Relaxed structures from a DFT study of S at the Σ3 (111)[1-10] symmetric tilt grain boundary in fcc Ir

They can include metastable forms and reference structures, such as a clean host or a free molecule. Learned potentials proposed many of the starting structures, and made any amorphous part.

A periodic cell (143 Ir and 1 S atoms), relaxed in r2SCAN with the first 12 atoms held:
144
Lattice="8.1564 -4.7091 0 8.1564 4.7091 0 0 0 26.646" pbc="T T T"
Ir 6.118 -3.532 0
Ir 8.836 -3.532 0
Ir 2.04 -1.177 0
Ir 4.758 -1.177 0
Ir 7.477 -1.177 0
Ir 10.196 -1.177 0
Ir 12.914 -1.177 0
Ir 3.399 1.177 0
Ir 6.117 1.177 0
Ir 8.836 1.177 0
Ir 11.555 1.177 0
Ir 7.477 3.532 0
Ir 7.478 -4.317 2.229
Ir 3.4 -1.963 2.229
Ir 6.119 -1.963 2.229
Ir 8.837 -1.964 2.229
Ir 11.556 -1.963 2.228
Ir 2.039 0.393 2.226
Ir 4.759 0.392 2.229
Ir 7.478 0.391 2.228
Ir 10.196 0.391 2.228
Ir 12.916 0.392 2.228
Ir 6.119 2.747 2.228
Ir 8.838 2.747 2.228
Ir 4.758 -2.747 4.435
Ir 7.478 -2.748 4.436
Ir 10.198 -2.749 4.436
Ir 0.682 -0.393 4.436
Ir 3.402 -0.394 4.438
Ir 6.117 -0.393 4.435
Ir 8.838 -0.39 4.439
Ir 11.556 -0.393 4.433
Ir 14.273 -0.395 4.439
Ir 4.76 1.961 4.436
Ir 7.478 1.961 4.433
Ir 10.197 1.961 4.436
Ir 6.124 -3.535 6.659
Ir 8.837 -3.532 6.659
Ir 2.042 -1.178 6.657
Ir 4.767 -1.182 6.666
Ir 7.482 -1.181 6.659
Ir 10.197 -1.18 6.657
Ir 12.921 -1.176 6.655
Ir 3.4 1.175 6.657
Ir 6.122 1.176 6.657
Ir 8.839 1.171 6.655
Ir 11.558 1.174 6.657
Ir 7.48 3.532 6.657
Ir 6.114 -1.96 8.867
Ir 8.844 -1.964 8.886
Ir 11.573 -1.959 8.86
Ir 2.044 0.389 8.871
Ir 4.758 0.395 8.883
Ir 7.479 0.389 8.883
Ir 10.198 0.387 8.883
Ir 12.918 0.392 8.883
Ir 15.638 0.387 8.886
Ir 6.124 2.747 8.883
Ir 8.842 2.729 8.86
Ir 11.553 2.746 8.883
Ir 4.757 -2.746 11.091
Ir 7.44 -2.726 11.097
Ir 10.193 -2.726 11.088
Ir 3.415 -0.402 11.082
Ir 6.116 -0.393 11.091
Ir 8.824 -0.402 11.112
Ir 11.554 -0.393 11.09
Ir 14.276 -0.377 11.112
Ir 4.768 1.967 11.082
Ir 7.477 1.963 11.09
Ir 10.196 1.951 11.082
Ir 8.816 4.308 11.088
S 9.282 -3.79 12.967
Ir 4.779 -1.19 13.327
Ir 7.473 -1.16 13.331
Ir 12.925 -1.195 13.325
Ir 10.194 -1.13 13.34
Ir 3.417 1.204 13.343
Ir 6.119 1.167 13.323
Ir 8.857 1.177 13.325
Ir 11.565 1.181 13.323
Ir 14.257 1.172 13.331
Ir 7.434 3.51 13.34
Ir 10.182 3.502 13.343
Ir 7.475 -2.746 15.541
Ir 8.829 -0.416 15.545
Ir 14.291 -0.374 15.545
Ir 4.761 -2.744 15.558
Ir 10.188 -2.737 15.572
Ir 3.384 -0.384 15.561
Ir 6.116 -0.397 15.558
Ir 11.557 -0.395 15.555
Ir 4.759 1.962 15.562
Ir 7.48 1.962 15.555
Ir 10.196 1.961 15.562
Ir 8.823 4.318 15.572
Ir 7.476 -4.315 17.761
Ir 6.111 -1.959 17.776
Ir 8.834 -1.962 17.761
Ir 11.563 -1.957 17.776
Ir 2.035 0.395 17.766
Ir 4.755 0.396 17.764
Ir 7.473 0.389 17.766
Ir 10.196 0.389 17.763
Ir 12.915 0.398 17.766
Ir 6.121 2.748 17.763
Ir 8.836 2.737 17.776
Ir 11.55 2.748 17.764
Ir 6.119 -3.532 19.992
Ir 8.835 -3.531 19.984
Ir 2.038 -1.175 19.991
Ir 4.762 -1.18 19.977
Ir 7.478 -1.178 19.992
Ir 10.194 -1.177 19.992
Ir 12.91 -1.18 19.978
Ir 3.396 1.177 19.991
Ir 6.117 1.178 19.99
Ir 8.837 1.182 19.978
Ir 11.554 1.177 19.99
Ir 7.476 3.534 19.992
Ir 4.756 -2.746 22.21
Ir 7.477 -2.747 22.209
Ir 10.195 -2.747 22.21
Ir 0.68 -0.392 22.21
Ir 3.399 -0.393 22.207
Ir 6.116 -0.391 22.21
Ir 8.836 -0.391 22.209
Ir 11.556 -0.393 22.21
Ir 14.272 -0.393 22.209
Ir 4.758 1.963 22.21
Ir 7.477 1.962 22.21
Ir 10.195 1.961 22.21
Ir 7.477 -4.315 24.42
Ir 3.397 -1.961 24.417
Ir 6.117 -1.962 24.417
Ir 8.835 -1.963 24.42
Ir 11.554 -1.962 24.418
Ir 2.037 0.394 24.419
Ir 4.757 0.393 24.417
Ir 7.476 0.393 24.417
Ir 10.195 0.393 24.416
Ir 12.914 0.393 24.417
Ir 6.117 2.748 24.416
Ir 8.835 2.748 24.418

A periodic cell (143 Ir and 1 S atoms), relaxed in r2SCAN with the first 12 atoms held:
144
Lattice="8.1564 -4.7091 0 8.1564 4.7091 0 0 0 26.646" pbc="T T T"
Ir 6.118 -3.532 0
Ir 8.836 -3.532 0
Ir 2.04 -1.177 0
Ir 4.758 -1.177 0
Ir 7.477 -1.177 0
Ir 10.196 -1.177 0
Ir 12.914 -1.177 0
Ir 3.399 1.177 0
Ir 6.117 1.177 0
Ir 8.836 1.177 0
Ir 11.555 1.177 0
Ir 7.477 3.532 0
Ir 6.117 -1.965 2.228
Ir 8.836 -1.965 2.228
Ir 11.554 -1.965 2.228
Ir 2.038 0.391 2.228
Ir 4.759 0.39 2.23
Ir 7.476 0.39 2.226
Ir 10.195 0.392 2.23
Ir 12.915 0.391 2.228
Ir 15.631 0.39 2.229
Ir 6.118 2.747 2.228
Ir 8.835 2.746 2.228
Ir 11.554 2.745 2.226
Ir 7.475 -2.749 4.434
Ir 10.195 -2.747 4.437
Ir 3.398 -0.394 4.436
Ir 6.112 -0.392 4.432
Ir 8.835 -0.394 4.436
Ir 11.552 -0.394 4.435
Ir 14.266 -0.398 4.443
Ir 4.755 1.959 4.435
Ir 7.475 1.959 4.434
Ir 10.194 1.957 4.432
Ir 12.911 1.961 4.434
Ir 8.834 4.315 4.433
Ir 8.834 -3.536 6.643
Ir 7.465 -1.175 6.641
Ir 12.92 -1.176 6.646
Ir 10.193 3.516 6.639
Ir 6.119 -3.531 6.66
Ir 4.756 -1.178 6.663
Ir 10.192 -1.179 6.662
Ir 3.397 1.171 6.662
Ir 6.116 1.177 6.661
Ir 8.837 1.173 6.663
Ir 11.556 1.173 6.662
Ir 7.481 3.53 6.659
Ir 3.4 -1.963 8.884
Ir 6.107 -1.959 8.874
Ir 8.833 -1.942 8.868
Ir 11.598 -1.94 8.872
Ir 2.057 0.376 8.867
Ir 4.76 0.404 8.907
Ir 7.478 0.389 8.883
Ir 10.209 0.384 8.908
Ir 12.915 0.395 8.886
Ir 15.617 0.38 8.871
Ir 6.122 2.744 8.885
Ir 8.835 2.734 8.875
S 9.773 -2.99 10.739
Ir 7.471 -2.74 11.108
Ir 3.437 -0.4 11.121
Ir 6.112 -0.413 11.102
Ir 8.852 -0.361 11.122
Ir 11.562 -0.39 11.106
Ir 14.257 -0.404 11.095
Ir 4.765 1.961 11.106
Ir 7.471 1.96 11.093
Ir 10.177 1.963 11.102
Ir 12.912 1.954 11.094
Ir 8.844 4.304 11.108
Ir 6.126 -3.53 13.325
Ir 2.054 -1.155 13.329
Ir 4.765 -1.179 13.332
Ir 7.508 -1.181 13.329
Ir 10.208 -1.171 13.338
Ir 12.901 -1.189 13.315
Ir 3.413 1.18 13.336
Ir 6.123 1.177 13.328
Ir 8.841 1.179 13.332
Ir 11.562 1.176 13.328
Ir 7.487 3.532 13.325
Ir 8.836 -3.536 13.378
Ir 10.206 -2.742 15.533
Ir 4.763 -2.747 15.556
Ir 7.48 -2.741 15.566
Ir 0.688 -0.396 15.565
Ir 3.407 -0.392 15.564
Ir 6.124 -0.391 15.559
Ir 8.842 -0.389 15.563
Ir 11.564 -0.39 15.561
Ir 14.28 -0.391 15.553
Ir 4.766 1.966 15.562
Ir 7.481 1.965 15.556
Ir 10.202 1.964 15.559
Ir 7.48 -4.316 17.769
Ir 3.404 -1.96 17.763
Ir 6.123 -1.961 17.765
Ir 8.843 -1.961 17.767
Ir 11.559 -1.962 17.765
Ir 2.045 0.396 17.767
Ir 4.763 0.394 17.77
Ir 7.483 0.394 17.764
Ir 10.2 0.395 17.77
Ir 12.918 0.392 17.764
Ir 6.119 2.749 17.763
Ir 8.841 2.75 17.765
Ir 6.122 -3.531 19.988
Ir 8.84 -3.531 19.987
Ir 2.044 -1.177 19.988
Ir 4.762 -1.177 19.988
Ir 7.481 -1.177 19.988
Ir 10.2 -1.176 19.988
Ir 12.92 -1.176 19.989
Ir 3.403 1.178 19.988
Ir 6.123 1.179 19.988
Ir 8.841 1.177 19.989
Ir 11.561 1.178 19.988
Ir 7.481 3.531 19.988
Ir 4.761 -2.747 22.209
Ir 7.481 -2.746 22.211
Ir 10.199 -2.747 22.209
Ir 0.682 -0.392 22.211
Ir 3.4 -0.391 22.212
Ir 6.121 -0.392 22.207
Ir 8.839 -0.393 22.212
Ir 11.558 -0.392 22.211
Ir 14.276 -0.392 22.208
Ir 4.76 1.963 22.211
Ir 7.48 1.963 22.209
Ir 10.199 1.964 22.208
Ir 7.478 -4.316 24.418
Ir 3.399 -1.962 24.417
Ir 6.118 -1.96 24.418
Ir 8.838 -1.961 24.418
Ir 11.557 -1.961 24.418
Ir 2.04 0.394 24.418
Ir 4.759 0.394 24.417
Ir 7.478 0.393 24.417
Ir 10.197 0.394 24.418
Ir 12.916 0.394 24.418
Ir 6.119 2.748 24.418
Ir 8.837 2.748 24.418

A periodic cell (144 Ir and 1 S atoms), relaxed in r2SCAN with the first 12 atoms held:
145
Lattice="8.1564 -4.7091 0 8.1564 4.7091 0 0 0 26.646" pbc="T T T"
Ir 6.118 -3.532 0
Ir 8.836 -3.532 0
Ir 2.04 -1.177 0
Ir 4.758 -1.177 0
Ir 7.477 -1.177 0
Ir 10.196 -1.177 0
Ir 12.914 -1.177 0
Ir 3.399 1.177 0
Ir 6.117 1.177 0
Ir 8.836 1.177 0
Ir 11.555 1.177 0
Ir 7.477 3.532 0
Ir 7.479 -4.315 2.216
Ir 6.115 -1.962 2.216
Ir 8.835 -1.961 2.218
Ir 11.556 -1.963 2.221
Ir 2.04 0.393 2.221
Ir 4.758 0.393 2.22
Ir 7.476 0.394 2.216
Ir 10.196 0.39 2.216
Ir 12.915 0.389 2.216
Ir 6.12 2.748 2.218
Ir 8.84 2.748 2.216
Ir 11.556 2.744 2.218
Ir 7.472 -2.747 4.418
Ir 10.19 -2.744 4.415
Ir 3.398 -0.397 4.416
Ir 6.121 -0.395 4.415
Ir 8.834 -0.388 4.418
Ir 11.554 -0.388 4.415
Ir 14.275 -0.388 4.418
Ir 4.761 1.965 4.416
Ir 7.479 1.963 4.419
Ir 10.193 1.959 4.418
Ir 12.915 1.96 4.419
Ir 8.832 4.315 4.415
Ir 6.117 -3.531 6.641
Ir 8.816 -3.518 6.614
Ir 4.755 -1.201 6.614
Ir 7.477 -1.178 6.645
Ir 10.173 -1.167 6.614
Ir 12.937 -1.168 6.613
Ir 3.397 1.178 6.61
Ir 6.137 1.192 6.614
Ir 8.835 1.177 6.641
Ir 11.555 1.178 6.645
Ir 7.476 3.532 6.645
Ir 10.199 3.508 6.613
Ir 11.555 -1.777 8.737
Ir 1.879 0.299 8.738
Ir 4.919 0.299 8.738
Ir 6.126 -1.993 8.888
Ir 8.818 -1.951 8.88
Ir 7.508 0.401 8.888
Ir 10.174 0.414 8.887
Ir 12.937 0.414 8.887
Ir 15.604 0.4 8.887
Ir 8.829 2.716 8.887
Ir 11.555 2.725 8.882
Ir 6.136 2.758 8.882
S 3.4 1.177 10.017
Ir 7.445 -2.757 11.114
Ir 6.135 -0.403 11.123
Ir 8.829 -0.36 11.114
Ir 11.557 -0.375 11.121
Ir 14.285 -0.36 11.113
Ir 10.173 1.936 11.113
Ir 12.94 1.936 11.114
Ir 7.512 1.953 11.114
Ir 8.822 4.306 11.121
Ir 10.029 -2.651 11.278
Ir 3.4 -0.588 11.277
Ir 4.928 2.058 11.277
Ir 8.817 -3.55 13.408
Ir 6.121 -3.533 13.368
Ir 4.785 -1.191 13.407
Ir 7.48 -1.179 13.362
Ir 10.202 -1.151 13.408
Ir 12.915 -1.153 13.409
Ir 3.403 1.175 13.402
Ir 6.143 1.161 13.407
Ir 8.839 1.174 13.368
Ir 11.558 1.175 13.362
Ir 7.481 3.53 13.362
Ir 10.175 3.519 13.409
Ir 4.762 -2.749 15.602
Ir 7.477 -2.75 15.602
Ir 10.195 -2.747 15.603
Ir 3.4 -0.398 15.604
Ir 6.124 -0.396 15.607
Ir 8.838 -0.391 15.602
Ir 11.557 -0.388 15.608
Ir 14.276 -0.391 15.601
Ir 4.764 1.963 15.604
Ir 7.481 1.959 15.602
Ir 10.195 1.96 15.601
Ir 8.833 4.312 15.608
Ir 7.475 -4.317 17.806
Ir 6.12 -1.966 17.806
Ir 8.836 -1.962 17.802
Ir 11.556 -1.961 17.801
Ir 2.038 0.39 17.801
Ir 4.763 0.39 17.801
Ir 7.481 0.393 17.806
Ir 10.195 0.393 17.806
Ir 12.919 0.393 17.806
Ir 6.121 2.747 17.803
Ir 8.837 2.743 17.806
Ir 11.557 2.744 17.803
Ir 6.119 -3.533 20.019
Ir 8.839 -3.532 20.017
Ir 2.042 -1.177 20.017
Ir 4.758 -1.177 20.017
Ir 7.478 -1.178 20.015
Ir 10.197 -1.18 20.017
Ir 12.916 -1.18 20.017
Ir 3.4 1.176 20.012
Ir 6.117 1.177 20.017
Ir 8.838 1.176 20.019
Ir 11.557 1.175 20.015
Ir 7.479 3.531 20.015
Ir 4.758 -2.747 22.23
Ir 7.477 -2.748 22.229
Ir 10.197 -2.748 22.228
Ir 0.68 -0.393 22.229
Ir 3.399 -0.392 22.228
Ir 6.118 -0.393 22.228
Ir 8.837 -0.393 22.229
Ir 11.555 -0.393 22.229
Ir 14.275 -0.393 22.23
Ir 4.758 1.962 22.228
Ir 7.477 1.962 22.23
Ir 10.196 1.962 22.23
Ir 7.476 -4.316 24.428
Ir 3.398 -1.961 24.428
Ir 6.116 -1.962 24.428
Ir 8.836 -1.962 24.429
Ir 11.555 -1.962 24.428
Ir 2.039 0.393 24.428
Ir 4.757 0.393 24.428
Ir 7.476 0.393 24.428
Ir 10.195 0.393 24.428
Ir 12.914 0.392 24.428
Ir 6.116 2.747 24.428
Ir 8.836 2.748 24.428

A periodic cell (143 Ir and 1 S atoms), relaxed in r2SCAN with the first 12 atoms held:
144
Lattice="8.1564 -4.7091 0 8.1564 4.7091 0 0 0 26.646" pbc="T T T"
Ir 6.118 -3.532 0
Ir 8.836 -3.532 0
Ir 2.04 -1.177 0
Ir 4.758 -1.177 0
Ir 7.477 -1.177 0
Ir 10.196 -1.177 0
Ir 12.914 -1.177 0
Ir 3.399 1.177 0
Ir 6.117 1.177 0
Ir 8.836 1.177 0
Ir 11.555 1.177 0
Ir 7.477 3.532 0
Ir 7.477 -4.317 2.228
Ir 3.399 -1.963 2.229
Ir 6.119 -1.963 2.229
Ir 8.836 -1.965 2.227
Ir 11.555 -1.963 2.228
Ir 2.038 0.392 2.227
Ir 4.758 0.392 2.229
Ir 7.477 0.392 2.229
Ir 10.195 0.391 2.229
Ir 12.915 0.392 2.229
Ir 6.118 2.747 2.229
Ir 8.837 2.747 2.229
Ir 4.758 -2.746 4.435
Ir 7.478 -2.747 4.437
Ir 10.197 -2.747 4.436
Ir 0.681 -0.393 4.436
Ir 3.4 -0.394 4.439
Ir 6.116 -0.392 4.436
Ir 8.837 -0.392 4.438
Ir 11.555 -0.393 4.435
Ir 14.271 -0.395 4.44
Ir 4.758 1.962 4.435
Ir 7.478 1.96 4.435
Ir 10.196 1.96 4.436
Ir 6.121 -3.532 6.656
Ir 8.838 -3.533 6.661
Ir 2.041 -1.174 6.657
Ir 4.766 -1.18 6.667
Ir 7.483 -1.179 6.658
Ir 10.196 -1.178 6.657
Ir 12.919 -1.176 6.66
Ir 3.4 1.177 6.657
Ir 6.119 1.178 6.657
Ir 8.839 1.182 6.667
Ir 11.558 1.175 6.657
Ir 7.479 3.533 6.656
Ir 7.479 -4.317 8.884
Ir 6.112 -1.959 8.867
Ir 8.84 -1.965 8.886
Ir 11.568 -1.956 8.868
Ir 2.041 0.394 8.886
Ir 4.753 0.394 8.884
Ir 7.475 0.388 8.881
Ir 10.197 0.385 8.884
Ir 12.916 0.392 8.885
Ir 6.12 2.745 8.884
Ir 8.838 2.735 8.867
Ir 11.551 2.746 8.881
Ir 10.166 -2.764 11.081
Ir 7.448 -2.748 11.088
Ir 3.383 -0.402 11.094
Ir 6.112 -0.398 11.083
Ir 8.821 -0.403 11.094
Ir 11.56 -0.387 11.088
Ir 14.293 -0.383 11.106
Ir 4.766 1.963 11.088
Ir 7.476 1.961 11.093
Ir 10.189 1.958 11.084
Ir 12.914 1.961 11.092
Ir 8.821 4.288 11.083
S 9.355 -3.244 13.308
Ir 4.789 -1.159 13.323
Ir 7.458 -1.178 13.323
Ir 12.935 -1.168 13.322
Ir 10.207 -1.123 13.323
Ir 3.456 1.156 13.326
Ir 6.148 1.17 13.323
Ir 8.871 1.19 13.322
Ir 11.566 1.204 13.322
Ir 14.26 1.163 13.323
Ir 7.459 3.521 13.322
Ir 10.187 3.514 13.324
Ir 14.294 -0.383 15.539
Ir 10.167 -2.764 15.562
Ir 7.448 -2.749 15.559
Ir 3.383 -0.403 15.552
Ir 6.113 -0.399 15.562
Ir 8.822 -0.405 15.551
Ir 11.56 -0.388 15.557
Ir 4.767 1.962 15.558
Ir 7.477 1.96 15.552
Ir 10.189 1.958 15.561
Ir 12.915 1.961 15.553
Ir 8.821 4.29 15.56
Ir 7.477 -4.318 17.762
Ir 6.11 -1.959 17.78
Ir 8.839 -1.965 17.759
Ir 11.566 -1.957 17.776
Ir 2.038 0.394 17.759
Ir 4.753 0.395 17.762
Ir 7.474 0.388 17.765
Ir 10.196 0.385 17.762
Ir 12.915 0.392 17.761
Ir 6.119 2.746 17.762
Ir 8.837 2.736 17.778
Ir 11.55 2.745 17.765
Ir 6.121 -3.532 19.99
Ir 8.838 -3.532 19.984
Ir 2.041 -1.174 19.988
Ir 4.764 -1.179 19.978
Ir 7.482 -1.179 19.988
Ir 10.196 -1.178 19.989
Ir 12.918 -1.177 19.985
Ir 3.399 1.177 19.989
Ir 6.119 1.178 19.988
Ir 8.839 1.182 19.979
Ir 11.558 1.175 19.989
Ir 7.479 3.533 19.991
Ir 4.758 -2.746 22.211
Ir 7.479 -2.748 22.209
Ir 10.197 -2.748 22.209
Ir 0.682 -0.393 22.209
Ir 3.399 -0.394 22.207
Ir 6.116 -0.392 22.209
Ir 8.837 -0.392 22.208
Ir 11.555 -0.394 22.211
Ir 14.271 -0.396 22.206
Ir 4.758 1.962 22.211
Ir 7.478 1.96 22.21
Ir 10.196 1.96 22.209
Ir 7.476 -4.317 24.418
Ir 3.398 -1.962 24.416
Ir 6.117 -1.962 24.416
Ir 8.835 -1.964 24.419
Ir 11.554 -1.962 24.418
Ir 2.037 0.393 24.419
Ir 4.756 0.392 24.417
Ir 7.476 0.392 24.417
Ir 10.195 0.392 24.417
Ir 12.914 0.393 24.417
Ir 6.117 2.747 24.417
Ir 8.836 2.747 24.417

A periodic cell (143 Ir and 1 S atoms), relaxed in r2SCAN with the first 12 atoms held:
144
Lattice="8.1564 -4.7091 0 8.1564 4.7091 0 0 0 26.646" pbc="T T T"
Ir 6.118 -3.532 0
Ir 8.836 -3.532 0
Ir 2.04 -1.177 0
Ir 4.758 -1.177 0
Ir 7.477 -1.177 0
Ir 10.196 -1.177 0
Ir 12.914 -1.177 0
Ir 3.399 1.177 0
Ir 6.117 1.177 0
Ir 8.836 1.177 0
Ir 11.555 1.177 0
Ir 7.477 3.532 0
Ir 3.4 -1.962 2.228
Ir 6.12 -1.964 2.228
Ir 8.839 -1.964 2.228
Ir 11.557 -1.964 2.228
Ir 2.041 0.392 2.228
Ir 4.761 0.391 2.229
Ir 7.48 0.391 2.228
Ir 10.197 0.392 2.229
Ir 12.915 0.391 2.228
Ir 15.634 0.391 2.229
Ir 6.118 2.746 2.228
Ir 8.838 2.747 2.228
Ir 4.759 -2.748 4.435
Ir 7.479 -2.748 4.438
Ir 10.196 -2.747 4.436
Ir 0.682 -0.393 4.437
Ir 3.4 -0.392 4.438
Ir 6.115 -0.391 4.43
Ir 8.838 -0.394 4.438
Ir 11.556 -0.394 4.437
Ir 14.28 -0.39 4.429
Ir 4.759 1.961 4.438
Ir 7.478 1.962 4.435
Ir 10.197 1.956 4.429
Ir 7.468 -1.172 6.642
Ir 12.929 -1.171 6.639
Ir 10.198 3.516 6.639
Ir 6.122 -3.532 6.663
Ir 8.836 -3.536 6.651
Ir 4.758 -1.178 6.662
Ir 10.199 -1.175 6.651
Ir 3.405 1.174 6.65
Ir 6.118 1.178 6.662
Ir 8.839 1.173 6.663
Ir 11.558 1.173 6.662
Ir 7.482 3.531 6.662
Ir 6.118 -1.964 8.882
Ir 8.799 -1.94 8.885
Ir 11.6 -1.94 8.881
Ir 2.043 0.343 8.88
Ir 4.768 0.387 8.902
Ir 7.478 0.393 8.882
Ir 10.199 0.398 8.903
Ir 12.917 0.394 8.883
Ir 15.63 0.387 8.903
Ir 6.125 2.745 8.882
Ir 8.836 2.744 8.883
Ir 11.561 2.742 8.882
S 10.206 -2.754 10.527
Ir 7.464 -2.759 11.124
Ir 4.76 -2.748 11.094
Ir 3.418 -0.4 11.123
Ir 6.129 -0.399 11.103
Ir 8.84 -0.375 11.124
Ir 11.556 -0.375 11.124
Ir 14.268 -0.399 11.103
Ir 4.775 1.949 11.123
Ir 7.479 1.961 11.094
Ir 10.198 1.971 11.103
Ir 8.822 4.308 11.124
Ir 6.121 -3.534 13.331
Ir 8.838 -3.534 13.346
Ir 2.043 -1.155 13.325
Ir 4.761 -1.178 13.331
Ir 7.501 -1.191 13.324
Ir 10.198 -1.177 13.346
Ir 12.897 -1.191 13.325
Ir 3.403 1.175 13.345
Ir 6.12 1.176 13.331
Ir 8.84 1.176 13.331
Ir 11.558 1.175 13.331
Ir 7.481 3.531 13.331
Ir 10.197 -2.747 15.53
Ir 4.759 -2.747 15.557
Ir 7.476 -2.746 15.564
Ir 3.4 -0.395 15.564
Ir 6.12 -0.393 15.558
Ir 8.835 -0.392 15.564
Ir 11.558 -0.392 15.563
Ir 14.276 -0.393 15.557
Ir 4.761 1.963 15.564
Ir 7.478 1.962 15.557
Ir 10.197 1.962 15.557
Ir 8.838 4.314 15.563
Ir 3.399 -1.961 17.764
Ir 6.12 -1.963 17.765
Ir 8.839 -1.963 17.767
Ir 11.555 -1.963 17.767
Ir 2.04 0.394 17.767
Ir 4.76 0.392 17.77
Ir 7.479 0.391 17.765
Ir 10.197 0.394 17.77
Ir 12.914 0.391 17.765
Ir 15.633 0.392 17.77
Ir 6.117 2.747 17.764
Ir 8.837 2.749 17.765
Ir 6.119 -3.532 19.989
Ir 8.838 -3.532 19.988
Ir 2.041 -1.179 19.988
Ir 4.759 -1.179 19.988
Ir 7.478 -1.178 19.988
Ir 10.197 -1.178 19.988
Ir 12.917 -1.177 19.989
Ir 3.4 1.177 19.988
Ir 6.12 1.178 19.988
Ir 8.838 1.177 19.989
Ir 11.558 1.177 19.989
Ir 7.479 3.53 19.989
Ir 4.759 -2.748 22.21
Ir 7.479 -2.747 22.212
Ir 10.197 -2.747 22.209
Ir 0.68 -0.392 22.212
Ir 3.399 -0.392 22.211
Ir 6.119 -0.393 22.208
Ir 8.838 -0.393 22.212
Ir 11.556 -0.392 22.212
Ir 14.273 -0.394 22.208
Ir 4.758 1.962 22.211
Ir 7.478 1.962 22.21
Ir 10.197 1.963 22.208
Ir 7.476 -4.317 24.418
Ir 3.398 -1.963 24.418
Ir 6.117 -1.961 24.418
Ir 8.836 -1.962 24.418
Ir 11.555 -1.962 24.418
Ir 2.039 0.393 24.418
Ir 4.757 0.393 24.417
Ir 7.476 0.393 24.418
Ir 10.195 0.393 24.418
Ir 12.915 0.393 24.418
Ir 6.118 2.748 24.418
Ir 8.836 2.747 24.418

A periodic cell (143 Ir and 1 S atoms), relaxed in r2SCAN with the first 12 atoms held:
144
Lattice="8.1564 -4.7091 0 8.1564 4.7091 0 0 0 26.646" pbc="T T T"
Ir 6.118 -3.532 0
Ir 8.836 -3.532 0
Ir 2.04 -1.177 0
Ir 4.758 -1.177 0
Ir 7.477 -1.177 0
Ir 10.196 -1.177 0
Ir 12.914 -1.177 0
Ir 3.399 1.177 0
Ir 6.117 1.177 0
Ir 8.836 1.177 0
Ir 11.555 1.177 0
Ir 7.477 3.532 0
Ir 6.117 -1.962 2.227
Ir 8.837 -1.963 2.227
Ir 11.556 -1.963 2.227
Ir 2.04 0.392 2.227
Ir 4.761 0.39 2.229
Ir 7.476 0.392 2.227
Ir 10.196 0.393 2.229
Ir 12.916 0.393 2.227
Ir 15.633 0.391 2.228
Ir 6.119 2.748 2.228
Ir 8.837 2.745 2.227
Ir 11.555 2.745 2.228
Ir 4.758 -2.747 4.435
Ir 7.477 -2.748 4.429
Ir 10.196 -2.747 4.436
Ir 0.679 -0.392 4.43
Ir 3.399 -0.392 4.431
Ir 6.121 -0.395 4.444
Ir 8.837 -0.393 4.429
Ir 11.554 -0.392 4.43
Ir 14.268 -0.395 4.444
Ir 4.758 1.961 4.431
Ir 7.476 1.962 4.435
Ir 10.195 1.968 4.444
Ir 7.47 -1.174 6.647
Ir 12.921 -1.176 6.649
Ir 10.197 3.525 6.649
Ir 6.122 -3.53 6.658
Ir 8.84 -3.533 6.655
Ir 4.756 -1.178 6.661
Ir 10.198 -1.181 6.655
Ir 3.399 1.177 6.657
Ir 6.117 1.179 6.661
Ir 8.836 1.172 6.658
Ir 11.558 1.172 6.657
Ir 7.482 3.531 6.657
Ir 8.842 -1.966 8.836
Ir 7.501 -4.318 8.881
Ir 6.117 -1.962 8.884
Ir 11.565 -1.967 8.87
Ir 2.048 0.386 8.87
Ir 4.738 0.404 8.893
Ir 7.476 0.392 8.884
Ir 10.209 0.371 8.881
Ir 12.917 0.393 8.878
Ir 6.117 2.748 8.881
Ir 8.837 2.744 8.877
Ir 11.553 2.746 8.881
Ir 7.466 -2.754 11.076
Ir 4.747 -2.74 11.091
Ir 3.398 -0.394 11.086
Ir 6.094 -0.38 11.096
Ir 8.835 -0.38 11.077
Ir 11.585 -0.388 11.07
Ir 14.26 -0.373 11.087
Ir 4.758 1.962 11.086
Ir 7.465 1.966 11.091
Ir 10.17 1.963 11.087
Ir 8.847 4.286 11.07
S 9.762 -2.497 11.489
Ir 8.811 -3.557 13.339
Ir 2.046 -1.165 13.307
Ir 4.755 -1.18 13.327
Ir 7.46 -1.168 13.346
Ir 12.907 -1.19 13.307
Ir 10.204 -1.144 13.34
Ir 3.435 1.156 13.335
Ir 6.117 1.181 13.327
Ir 8.828 1.19 13.331
Ir 11.553 1.177 13.325
Ir 14.259 1.178 13.331
Ir 7.475 3.533 13.325
Ir 10.201 -2.75 15.562
Ir 7.473 -2.743 15.565
Ir 0.687 -0.397 15.561
Ir 3.397 -0.397 15.563
Ir 6.114 -0.391 15.568
Ir 8.831 -0.391 15.565
Ir 11.562 -0.397 15.56
Ir 14.274 -0.39 15.558
Ir 4.761 1.965 15.563
Ir 7.474 1.965 15.558
Ir 10.193 1.961 15.558
Ir 12.91 1.962 15.558
Ir 6.114 -1.963 17.769
Ir 8.834 -1.962 17.767
Ir 11.554 -1.962 17.764
Ir 2.038 0.392 17.764
Ir 4.756 0.394 17.77
Ir 7.475 0.395 17.769
Ir 10.196 0.393 17.766
Ir 12.915 0.395 17.772
Ir 15.632 0.392 17.766
Ir 6.116 2.748 17.765
Ir 8.834 2.745 17.772
Ir 11.553 2.746 17.766
Ir 8.836 -3.532 19.987
Ir 2.039 -1.177 19.99
Ir 4.758 -1.178 19.988
Ir 7.476 -1.177 19.991
Ir 10.195 -1.177 19.987
Ir 12.914 -1.177 19.99
Ir 3.398 1.177 19.989
Ir 6.118 1.177 19.988
Ir 8.837 1.178 19.988
Ir 11.555 1.178 19.991
Ir 14.273 1.176 19.988
Ir 7.476 3.531 19.991
Ir 4.758 -2.747 22.21
Ir 7.477 -2.747 22.21
Ir 10.195 -2.747 22.209
Ir 0.68 -0.392 22.211
Ir 3.397 -0.392 22.211
Ir 6.116 -0.392 22.21
Ir 8.836 -0.393 22.21
Ir 11.555 -0.393 22.211
Ir 14.273 -0.392 22.212
Ir 4.756 1.963 22.211
Ir 7.477 1.962 22.21
Ir 10.195 1.962 22.212
Ir 7.476 -4.316 24.418
Ir 3.397 -1.962 24.417
Ir 6.117 -1.962 24.417
Ir 8.836 -1.962 24.419
Ir 11.553 -1.962 24.419
Ir 2.038 0.394 24.419
Ir 4.757 0.393 24.418
Ir 7.476 0.393 24.417
Ir 10.194 0.393 24.418
Ir 12.913 0.393 24.419
Ir 6.116 2.748 24.417
Ir 8.835 2.748 24.419
